Relaxed structures from a DFT study of benzene adsorbed on Co(0001), with a full layer of H in fcc hollows

They can include metastable forms and reference structures, such as a clean host or a free molecule. Learned potentials proposed many of the starting structures, and made any amorphous part.

A slab (C6Co64H22, net moment 115.7 μB), relaxed in r2SCAN+rVV10 with the first 32 atoms held:
92
Lattice="9.8533 0 0 -4.9267 8.5332 0 0 0 28" pbc="T T F"
Co 0 1.422 5
Co 2.463 1.422 5
Co 4.927 1.422 5
Co 7.39 1.422 5
Co -1.232 3.555 5
Co 1.232 3.555 5
Co 3.695 3.555 5
Co 6.158 3.555 5
Co -2.463 5.689 5
Co 0 5.689 5
Co 2.463 5.689 5
Co 4.927 5.689 5
Co -3.695 7.822 5
Co -1.232 7.822 5
Co 1.232 7.822 5
Co 3.695 7.822 5
Co 1.232 0.711 7.001
Co 3.695 0.711 7.001
Co 6.158 0.711 7.001
Co 8.622 0.711 7.001
Co 0 2.844 7.001
Co 2.463 2.844 7.001
Co 4.927 2.844 7.001
Co 7.39 2.844 7.001
Co -1.232 4.978 7.001
Co 1.232 4.978 7.001
Co 3.695 4.978 7.001
Co 6.158 4.978 7.001
Co -2.463 7.111 7.001
Co 0 7.111 7.001
Co 2.463 7.111 7.001
Co 4.927 7.111 7.001
Co -0.024 1.436 9.054
Co 2.438 1.436 9.055
Co 4.902 1.436 9.054
Co 7.367 1.436 9.054
Co -1.255 3.569 9.054
Co 1.208 3.568 9.052
Co 3.671 3.568 9.053
Co 6.135 3.569 9.056
Co -2.488 5.704 9.054
Co -0.025 5.702 9.051
Co 2.441 5.702 9.051
Co 4.904 5.704 9.053
Co -3.719 7.837 9.055
Co -1.256 7.837 9.053
Co 1.208 7.837 9.051
Co 3.672 7.836 9.052
Co 1.208 0.726 11.04
Co 3.669 0.727 11.037
Co 6.136 0.729 11.03
Co 8.6 0.726 11.037
Co -0.024 2.856 11.037
Co 2.441 2.856 11.035
Co 4.902 2.857 11.041
Co 7.368 2.857 11.041
Co -1.259 4.989 11.031
Co 1.208 4.992 11.028
Co 3.677 4.988 11.029
Co 6.135 4.992 11.041
Co -2.489 7.126 11.037
Co -0.023 7.124 11.028
Co 2.439 7.125 11.028
Co 4.906 7.126 11.036
H 4.905 0.017 11.947
H 7.37 0.017 11.95
H -0.023 4.275 11.949
H 2.448 4.276 11.946
H -1.257 6.411 11.947
H 1.212 6.412 11.944
H 3.679 6.409 11.945
H 2.448 0.009 11.969
H 9.828 0.009 11.968
H 3.674 2.145 11.97
H 6.138 2.145 11.967
H 8.603 2.144 11.971
H 1.212 2.152 11.969
H 4.908 4.278 11.968
H 7.37 4.279 11.968
H 6.138 6.412 11.969
H 6.081 0.346 14.734
H 1.316 3.93 14.734
C 1.28 5.014 14.743
H -0.867 5.097 14.742
H 3.418 5.237 14.724
C 0.054 5.67 14.748
C 2.462 5.748 14.739
C 0.008 7.061 14.748
C 2.417 7.139 14.738
H -0.948 7.573 14.741
H 3.338 7.711 14.725
C 1.19 7.795 14.744

A slab (C6Co64H22, net moment 115.7 μB), relaxed in r2SCAN+rVV10 with the first 32 atoms held:
92
Lattice="9.8533 0 0 -4.9267 8.5332 0 0 0 28" pbc="T T F"
Co 0 1.422 5
Co 2.463 1.422 5
Co 4.927 1.422 5
Co 7.39 1.422 5
Co -1.232 3.555 5
Co 1.232 3.555 5
Co 3.695 3.555 5
Co 6.158 3.555 5
Co -2.463 5.689 5
Co 0 5.689 5
Co 2.463 5.689 5
Co 4.927 5.689 5
Co -3.695 7.822 5
Co -1.232 7.822 5
Co 1.232 7.822 5
Co 3.695 7.822 5
Co 1.232 0.711 7.001
Co 3.695 0.711 7.001
Co 6.158 0.711 7.001
Co 8.622 0.711 7.001
Co 0 2.844 7.001
Co 2.463 2.844 7.001
Co 4.927 2.844 7.001
Co 7.39 2.844 7.001
Co -1.232 4.978 7.001
Co 1.232 4.978 7.001
Co 3.695 4.978 7.001
Co 6.158 4.978 7.001
Co -2.463 7.111 7.001
Co 0 7.111 7.001
Co 2.463 7.111 7.001
Co 4.927 7.111 7.001
Co -0.027 1.437 9.051
Co 2.438 1.437 9.051
Co 4.901 1.438 9.054
Co 7.363 1.438 9.054
Co -1.259 3.571 9.052
Co 1.205 3.572 9.051
Co 3.669 3.571 9.052
Co 6.132 3.572 9.055
Co -2.491 5.704 9.055
Co -0.028 5.704 9.054
Co 2.438 5.704 9.054
Co 4.9 5.704 9.055
Co -3.721 7.836 9.053
Co -1.258 7.836 9.054
Co 1.205 7.837 9.056
Co 3.669 7.836 9.054
Co 1.206 0.727 11.028
Co 3.675 0.723 11.029
Co 6.133 0.727 11.041
Co 8.593 0.722 11.03
Co -0.025 2.859 11.026
Co 2.437 2.859 11.027
Co 4.904 2.86 11.036
Co 7.361 2.861 11.036
Co -1.26 4.995 11.036
Co 1.206 4.998 11.03
Co 3.672 4.994 11.037
Co 6.132 4.992 11.039
Co -2.488 7.123 11.036
Co -0.026 7.125 11.042
Co 2.439 7.125 11.042
Co 4.901 7.124 11.038
H 2.446 0.011 11.945
H 9.828 0.01 11.95
H 1.208 2.147 11.943
H 3.677 2.144 11.945
H 8.594 2.145 11.944
H -0.025 4.284 11.944
H 2.441 4.285 11.947
H 4.905 0.013 11.968
H 7.368 0.013 11.968
H 6.136 2.147 11.969
H 4.898 4.276 11.969
H 7.373 4.277 11.968
H -1.254 6.412 11.969
H 1.209 6.413 11.969
H 3.674 6.412 11.97
H 6.136 6.419 11.967
H 9.144 0.535 14.736
C 1.426 0.775 14.724
C 0.116 1.239 14.739
H 3.506 1.317 14.695
C 2.484 1.679 14.715
C -0.138 2.607 14.743
H -1.161 2.969 14.745
C 2.231 3.046 14.72
C 0.919 3.51 14.734
H 3.055 3.751 14.704
H 0.721 4.577 14.728
H -3.303 8.242 14.711

A slab (C6Co64H22, net moment 115.7 μB), relaxed in r2SCAN+rVV10 with the first 32 atoms held:
92
Lattice="9.8533 0 0 -4.9267 8.5332 0 0 0 28" pbc="T T F"
Co 0 1.422 5
Co 2.463 1.422 5
Co 4.927 1.422 5
Co 7.39 1.422 5
Co -1.232 3.555 5
Co 1.232 3.555 5
Co 3.695 3.555 5
Co 6.158 3.555 5
Co -2.463 5.689 5
Co 0 5.689 5
Co 2.463 5.689 5
Co 4.927 5.689 5
Co -3.695 7.822 5
Co -1.232 7.822 5
Co 1.232 7.822 5
Co 3.695 7.822 5
Co 1.232 0.711 7.001
Co 3.695 0.711 7.001
Co 6.158 0.711 7.001
Co 8.622 0.711 7.001
Co 0 2.844 7.001
Co 2.463 2.844 7.001
Co 4.927 2.844 7.001
Co 7.39 2.844 7.001
Co -1.232 4.978 7.001
Co 1.232 4.978 7.001
Co 3.695 4.978 7.001
Co 6.158 4.978 7.001
Co -2.463 7.111 7.001
Co 0 7.111 7.001
Co 2.463 7.111 7.001
Co 4.927 7.111 7.001
Co -0.024 1.437 9.053
Co 2.439 1.437 9.055
Co 4.901 1.437 9.052
Co 7.365 1.437 9.052
Co -1.255 3.57 9.054
Co 1.207 3.569 9.054
Co 3.67 3.569 9.054
Co 6.133 3.569 9.054
Co -2.488 5.703 9.056
Co -0.024 5.702 9.054
Co 2.439 5.702 9.052
Co 4.902 5.701 9.054
Co -3.719 7.837 9.054
Co -1.257 7.837 9.054
Co 1.206 7.836 9.052
Co 3.672 7.835 9.051
Co 1.21 0.725 11.036
Co 3.668 0.726 11.037
Co 6.135 0.724 11.028
Co 8.597 0.724 11.029
Co -0.022 2.859 11.038
Co 2.439 2.858 11.039
Co 4.9 2.86 11.036
Co 7.367 2.862 11.031
Co -1.254 4.991 11.041
Co 1.207 4.989 11.037
Co 3.671 4.988 11.036
Co 6.134 4.991 11.041
Co -2.487 7.125 11.042
Co -0.028 7.122 11.03
Co 2.439 7.125 11.028
Co 4.908 7.121 11.03
H 4.901 0.011 11.945
H 7.369 0.011 11.944
H 9.836 0.008 11.946
H 8.602 2.149 11.95
H 6.137 2.15 11.946
H 1.207 6.409 11.948
H 3.678 6.409 11.945
H 2.443 0.012 11.969
H 1.206 2.142 11.968
H 3.679 2.142 11.967
H -0.019 4.277 11.969
H 2.442 4.284 11.968
H 4.905 4.278 11.969
H 7.369 4.278 11.968
H -1.252 6.412 11.968
H 6.138 6.411 11.968
C 8.661 0.495 14.745
H -0.184 0.891 14.737
C 6.278 0.853 14.741
C 7.573 1.362 14.744
H 5.43 1.529 14.732
H 7.734 2.434 14.736
H 2.071 6.072 14.73
H 4.375 6.977 14.734
C 2.232 7.144 14.741
H 0.136 7.615 14.729
C 3.527 7.653 14.743
C 1.145 8.011 14.74

A slab (C6Co64H22, net moment 98.7 μB), relaxed in rev-vdW-DF2 with the first 32 atoms held:
92
Lattice="9.8918 0 0 -4.9459 8.5665 0 0 0 28.1092" pbc="T T F"
Co 0 1.428 5.019
Co 2.473 1.428 5.019
Co 4.946 1.428 5.019
Co 7.419 1.428 5.019
Co -1.237 3.569 5.019
Co 1.237 3.569 5.019
Co 3.709 3.569 5.019
Co 6.182 3.569 5.019
Co -2.473 5.711 5.019
Co 0 5.711 5.019
Co 2.473 5.711 5.019
Co 4.946 5.711 5.019
Co -3.709 7.853 5.019
Co -1.237 7.853 5.019
Co 1.237 7.853 5.019
Co 3.709 7.853 5.019
Co 1.237 0.714 7.028
Co 3.709 0.714 7.028
Co 6.182 0.714 7.028
Co 8.656 0.714 7.028
Co 0 2.855 7.028
Co 2.473 2.855 7.028
Co 4.946 2.855 7.028
Co 7.419 2.855 7.028
Co -1.237 4.997 7.028
Co 1.237 4.997 7.028
Co 3.709 4.997 7.028
Co 6.182 4.997 7.028
Co -2.473 7.139 7.028
Co 0 7.139 7.028
Co 2.473 7.139 7.028
Co 4.946 7.139 7.028
Co -0.001 1.428 9.048
Co 2.471 1.428 9.048
Co 4.944 1.429 9.048
Co 7.418 1.429 9.048
Co -1.238 3.569 9.048
Co 1.235 3.569 9.047
Co 3.708 3.569 9.047
Co 6.181 3.57 9.05
Co -2.475 5.712 9.048
Co -0.002 5.711 9.047
Co 2.472 5.711 9.047
Co 4.945 5.712 9.048
Co -3.711 7.854 9.048
Co -1.239 7.854 9.047
Co 1.235 7.854 9.047
Co 3.709 7.854 9.047
Co 1.234 0.715 11.032
Co 3.707 0.715 11.03
Co 6.181 0.716 11.026
Co 8.654 0.715 11.03
Co -0.002 2.856 11.03
Co 2.471 2.856 11.03
Co 4.944 2.856 11.032
Co 7.417 2.856 11.032
Co -1.24 4.997 11.026
Co 1.234 4.999 11.025
Co 3.709 4.997 11.026
Co 6.18 4.999 11.032
Co -2.475 7.14 11.03
Co -0.001 7.139 11.025
Co 2.47 7.14 11.025
Co 4.944 7.14 11.03
H 4.941 0.006 11.945
H 7.414 0.006 11.945
H -0.008 4.285 11.945
H 2.47 4.285 11.945
H -1.244 6.427 11.945
H 1.232 6.428 11.944
H 3.707 6.426 11.945
H 2.471 0.001 11.955
H 9.883 0.001 11.955
H 1.231 2.149 11.955
H 3.703 2.144 11.955
H 6.178 2.143 11.955
H 8.651 2.144 11.955
H 4.939 4.287 11.955
H 7.415 4.287 11.955
H 6.177 6.429 11.955
H 6.944 0.23 14.775
H 0.481 4.057 14.774
H 2.912 4.585 14.776
C 0.814 5.097 14.783
C 2.178 5.393 14.784
H -1.192 5.899 14.773
C -0.125 6.131 14.783
C 2.604 6.723 14.784
H 3.671 6.955 14.776
C 0.3 7.46 14.783
C 1.665 7.756 14.784
H -0.434 8.268 14.774

A slab (C6Co64H22, net moment 100.5 μB), relaxed in vdW-DF2 with the first 32 atoms held:
92
Lattice="10.2031 0 0 -5.1016 8.8362 0 0 0 28.994" pbc="T T F"
Co 0 1.472 5.178
Co 2.55 1.472 5.178
Co 5.102 1.472 5.178
Co 7.652 1.472 5.178
Co -1.276 3.681 5.178
Co 1.276 3.681 5.178
Co 3.826 3.681 5.178
Co 6.377 3.681 5.178
Co -2.55 5.891 5.178
Co 0 5.891 5.178
Co 2.55 5.891 5.178
Co 5.102 5.891 5.178
Co -3.826 8.1 5.178
Co -1.276 8.1 5.178
Co 1.276 8.1 5.178
Co 3.826 8.1 5.178
Co 1.276 0.736 7.25
Co 3.826 0.736 7.25
Co 6.377 0.736 7.25
Co 8.928 0.736 7.25
Co 0 2.945 7.25
Co 2.55 2.945 7.25
Co 5.102 2.945 7.25
Co 7.652 2.945 7.25
Co -1.276 5.155 7.25
Co 1.276 5.155 7.25
Co 3.826 5.155 7.25
Co 6.377 5.155 7.25
Co -2.55 7.363 7.25
Co 0 7.363 7.25
Co 2.55 7.363 7.25
Co 5.102 7.363 7.25
Co -0.002 1.475 9.333
Co 2.547 1.475 9.333
Co 5.098 1.475 9.332
Co 7.65 1.475 9.332
Co -1.278 3.683 9.333
Co 1.272 3.682 9.333
Co 3.823 3.683 9.334
Co 6.374 3.683 9.335
Co -2.554 5.893 9.333
Co -0.004 5.891 9.331
Co 2.549 5.891 9.331
Co 5.099 5.893 9.334
Co -3.829 8.102 9.333
Co -1.28 8.103 9.331
Co 1.273 8.102 9.33
Co 3.825 8.102 9.331
Co 1.271 0.739 11.383
Co 3.82 0.741 11.378
Co 6.372 0.741 11.374
Co 8.924 0.74 11.378
Co -0.005 2.949 11.382
Co 2.546 2.949 11.383
Co 5.097 2.948 11.383
Co 7.648 2.948 11.383
Co -1.281 5.156 11.377
Co 1.271 5.157 11.375
Co 3.822 5.157 11.379
Co 6.372 5.158 11.382
Co -2.557 7.367 11.38
Co -0.006 7.367 11.368
Co 2.547 7.367 11.37
Co 5.098 7.367 11.381
H 2.545 0.004 12.275
H 5.092 0.005 12.258
H 7.645 0.006 12.26
H 10.192 0.004 12.275
H 1.267 2.216 12.275
H 3.818 2.213 12.276
H 6.369 2.213 12.275
H 8.919 2.213 12.276
H -0.01 4.424 12.27
H 2.543 4.425 12.271
H 5.092 4.423 12.275
H 7.645 4.423 12.275
H -1.286 6.631 12.263
H 1.266 6.635 12.252
H 3.819 6.631 12.265
H 6.369 6.633 12.275
H 4.481 0.036 15.272
H 6.856 0.765 15.268
H 0.643 4.759 15.268
H 3.018 5.488 15.263
C 0.886 5.815 15.276
C 2.224 6.226 15.274
H -1.176 6.451 15.271
C -0.14 6.769 15.278
C 2.538 7.591 15.273
H 3.574 7.91 15.263
C 0.173 8.134 15.278
C 1.512 8.545 15.276
